Relaxed structures: Fm-3m ScAs(100) on Fm-3m Al(100)

9 cells of ScAs(100) on 17 of Al(100), with [01-1] along [03-5]; the film is strained by −0.1% and −0.1% in the plane and +0.2% along its normal. The learned potential PET-MAD placed the film on the substrate, for up to three pairs of terminations. DFT then relaxed up to 6 Å on each side of the interface, with the rest of the substrate held and the rest of the film rigid, and the same atoms of each slab alone.

The interface (102 Al, 45 As and 45 Sc atoms), relaxed in r2SCAN+rVV10:
192
Lattice="2.8127 11.2508 0 -11.2508 2.8127 0 0 0 38.4" pbc="T T F"
Al -4.221 1.403 7.421
Al -1.409 1.403 7.421
Al -9.847 4.216 7.421
Al -7.034 4.216 7.421
Al -4.221 4.216 7.421
Al -1.409 4.216 7.421
Al -9.847 7.028 7.421
Al -7.034 7.028 7.421
Al -4.221 7.028 7.421
Al -1.409 7.028 7.421
Al 1.404 7.028 7.421
Al -7.034 9.841 7.421
Al -4.221 9.841 7.421
Al -1.409 9.841 7.421
Al 1.404 9.841 7.421
Al -7.034 12.654 7.421
Al -4.221 12.654 7.421
Al -8.441 2.811 9.451
Al -5.628 2.811 9.451
Al -2.815 2.811 9.451
Al -0.002 2.811 9.451
Al -8.441 5.624 9.451
Al -5.628 5.624 9.451
Al -2.815 5.624 9.451
Al -0.002 5.624 9.451
Al -8.441 8.436 9.451
Al -5.628 8.436 9.451
Al -2.815 8.436 9.451
Al -0.002 8.436 9.451
Al -8.441 11.249 9.451
Al -5.628 11.249 9.451
Al -2.815 11.249 9.451
Al -0.003 11.249 9.451
Al 2.81 11.249 9.451
Al -4.219 1.406 11.464
Al -1.407 1.406 11.464
Al -9.845 4.219 11.464
Al -7.032 4.219 11.464
Al -4.219 4.219 11.464
Al -1.407 4.219 11.464
Al -9.845 7.032 11.464
Al -7.032 7.032 11.464
Al -4.219 7.032 11.464
Al -1.407 7.032 11.464
Al 1.406 7.032 11.464
Al -7.032 9.844 11.464
Al -4.219 9.844 11.464
Al -1.407 9.844 11.464
Al 1.406 9.844 11.464
Al -7.032 12.657 11.464
Al -4.219 12.657 11.464
Al -8.444 5.624 13.449
Al -5.619 8.439 13.449
Al -0.001 0 13.459
Al -8.428 2.805 13.464
Al -5.621 2.804 13.506
Al -2.814 2.822 13.476
Al -0.001 2.81 13.453
Al -5.641 5.612 13.475
Al -2.822 5.634 13.459
Al 0.01 5.616 13.461
Al -2.812 8.441 13.453
Al -0.002 8.429 13.477
Al -8.421 8.452 13.474
Al -8.444 11.263 13.5
Al -5.633 11.257 13.46
Al -2.809 11.254 13.462
Al 0 11.251 13.463
Al -4.202 1.43 15.512
Al -1.446 1.383 15.491
Al -9.807 4.2 15.472
Al -7.01 4.195 15.506
Al -4.232 4.223 15.484
Al -1.443 4.248 15.489
Al -7.035 7.028 15.5
Al -4.234 6.979 15.478
Al -1.369 7.005 15.486
Al 1.417 7.032 15.474
Al -9.824 7.085 15.478
Al 1.387 9.821 15.506
Al -7.059 9.871 15.501
Al -4.247 9.871 15.471
Al -1.368 9.871 15.496
Al -7.031 12.646 15.526
Al -4.21 12.667 15.527
Al 0.02 2.841 17.262
Al -2.828 8.406 17.268
Al -0.046 0.02 17.398
Al -8.431 5.62 17.417
Al -5.639 8.453 17.378
Al -2.759 11.229 17.427
Al -8.448 2.797 17.548
Al -2.798 2.881 17.518
Al -0.015 8.372 17.525
Al -5.612 11.261 17.542
Al -5.579 2.794 17.599
Al -5.658 5.594 17.573
Al 0.023 5.596 17.55
Al -2.82 5.658 17.562
Al -8.408 8.483 17.576
Al -8.49 11.279 17.59
Al 0.006 11.251 17.654
As -2.295 1.86 19.947
As -9.795 3.696 19.946
As -1.351 5.608 19.923
As -4.146 10.331 19.946
As -5.128 6.564 19.979
As -8.818 7.463 19.978
As -0.408 9.366 19.956
As -6.058 2.78 20.088
Sc 0.072 3.25 20.145
Sc -3.74 4.207 20.122
Sc 1.04 7.014 20.102
Sc -2.768 7.966 20.148
As -7.886 11.252 20.066
Sc -7.455 5.107 20.176
Sc -6.488 8.92 20.171
Sc 1.935 10.756 20.185
Sc -1.822 11.718 20.197
Sc -5.563 12.639 20.242
Sc -2.289 1.868 22.807
Sc -6.027 2.8 22.846
As 0.06 3.267 22.787
Sc -9.787 3.731 22.806
As -3.686 4.208 22.791
As -7.448 5.141 22.814
Sc -1.346 5.609 22.793
Sc -5.104 6.54 22.808
As 0.992 7.011 22.782
Sc -8.844 7.492 22.807
As -2.755 7.95 22.789
As -6.499 8.892 22.81
Sc -0.405 9.35 22.808
Sc -4.157 10.299 22.806
As 1.927 10.772 22.816
Sc -7.921 11.231 22.838
As -1.809 11.698 22.823
As -5.567 12.64 22.847
As -2.285 1.859 25.53
As -6.035 2.796 25.53
Sc 0.059 3.265 25.53
As -9.786 3.734 25.53
Sc -3.691 4.203 25.53
Sc -7.442 5.14 25.53
As -1.347 5.609 25.53
As -5.098 6.547 25.53
Sc 0.996 7.015 25.53
As -8.848 7.484 25.53
Sc -2.754 7.953 25.53
Sc -6.504 8.89 25.53
As -0.41 9.359 25.53
As -4.16 10.297 25.53
Sc 1.934 10.766 25.53
As -7.91 11.234 25.53
Sc -1.816 11.703 25.53
Sc -5.566 12.641 25.53
As 0.056 3.266 28.248
As -3.694 4.204 28.248
As -7.444 5.141 28.248
As 0.994 7.017 28.248
As -2.756 7.954 28.248
As -6.507 8.892 28.248
As 1.931 10.767 28.248
As -1.819 11.704 28.248
As -5.569 12.642 28.248
Sc -2.286 1.861 28.27
Sc -6.036 2.799 28.27
Sc -9.786 3.736 28.27
Sc -1.348 5.611 28.27
Sc -5.098 6.549 28.27
Sc -8.848 7.486 28.27
Sc -0.41 9.361 28.27
Sc -4.161 10.299 28.27
Sc -7.911 11.237 28.27
Sc 0.055 3.27 30.887
Sc -3.695 4.208 30.887
Sc -7.446 5.145 30.887
Sc 0.993 7.02 30.887
Sc -2.758 7.958 30.887
Sc -6.508 8.896 30.887
Sc 1.93 10.771 30.887
Sc -1.82 11.708 30.887
Sc -5.57 12.646 30.887
As -2.285 1.861 31.068
As -6.036 2.798 31.068
As -9.786 3.736 31.068
As -1.348 5.611 31.068
As -5.098 6.548 31.068
As -8.848 7.486 31.068
As -0.41 9.361 31.068
As -4.161 10.299 31.068
As -7.911 11.236 31.068

The strained slab of Fm-3m ScAs(100) alone (45 As and 45 Sc atoms), relaxed in r2SCAN+rVV10:
90
Lattice="2.8127 11.2508 0 -11.2508 2.8127 0 0 0 25.6" pbc="T T F"
As -2.28 1.858 7.262
As -6.031 2.796 7.262
As -9.781 3.733 7.263
As -1.343 5.608 7.263
As -5.093 6.546 7.263
As -8.843 7.484 7.262
As -0.406 9.358 7.263
As -4.155 10.296 7.263
As -7.905 11.234 7.263
Sc 0.06 3.27 7.444
Sc -3.69 4.205 7.443
Sc -7.441 5.143 7.444
Sc 0.998 7.018 7.444
Sc -2.752 7.955 7.444
Sc -6.503 8.893 7.444
Sc 1.935 10.769 7.444
Sc -1.816 11.707 7.444
Sc -5.565 12.643 7.445
Sc -2.282 1.858 10.059
Sc -6.032 2.795 10.059
As 0.062 3.264 10.084
Sc -9.782 3.732 10.058
As -3.689 4.201 10.083
As -7.439 5.139 10.083
Sc -1.344 5.608 10.06
Sc -5.094 6.546 10.058
As 0.999 7.014 10.084
Sc -8.845 7.483 10.059
As -2.751 7.952 10.083
As -6.501 8.889 10.084
Sc -0.407 9.358 10.058
Sc -4.157 10.296 10.059
As 1.937 10.765 10.083
Sc -7.907 11.233 10.06
As -1.813 11.702 10.083
As -5.563 12.64 10.084
As -2.279 1.857 12.8
As -6.029 2.794 12.8
Sc 0.065 3.263 12.8
As -9.779 3.732 12.8
Sc -3.685 4.2 12.8
Sc -7.436 5.138 12.8
As -1.341 5.607 12.8
As -5.091 6.544 12.8
Sc 1.003 7.013 12.8
As -8.842 7.482 12.8
Sc -2.748 7.951 12.8
Sc -6.498 8.888 12.8
As -0.404 9.357 12.8
As -4.154 10.295 12.8
Sc 1.94 10.763 12.8
As -7.904 11.232 12.8
Sc -1.81 11.701 12.8
Sc -5.56 12.639 12.8
Sc -2.28 1.859 15.54
Sc -6.03 2.796 15.54
As 0.062 3.264 15.518
Sc -9.78 3.734 15.54
As -3.688 4.202 15.518
As -7.438 5.139 15.518
Sc -1.342 5.609 15.54
Sc -5.092 6.546 15.54
As 1 7.014 15.518
Sc -8.842 7.484 15.54
As -2.75 7.952 15.518
As -6.5 8.89 15.518
Sc -0.404 9.359 15.54
Sc -4.155 10.297 15.54
As 1.938 10.765 15.518
Sc -7.905 11.234 15.54
As -1.813 11.702 15.518
As -5.563 12.64 15.518
Sc 0.061 3.268 18.157
Sc -3.689 4.205 18.157
Sc -7.439 5.143 18.157
Sc 0.999 7.018 18.157
Sc -2.752 7.956 18.157
Sc -6.502 8.893 18.157
Sc 1.936 10.768 18.157
Sc -1.814 11.706 18.157
Sc -5.564 12.644 18.157
As -2.279 1.858 18.338
As -6.029 2.796 18.338
As -9.78 3.733 18.338
As -1.342 5.609 18.338
As -5.092 6.546 18.338
As -8.842 7.484 18.338
As -0.404 9.359 18.338
As -4.154 10.296 18.338
As -7.905 11.234 18.338
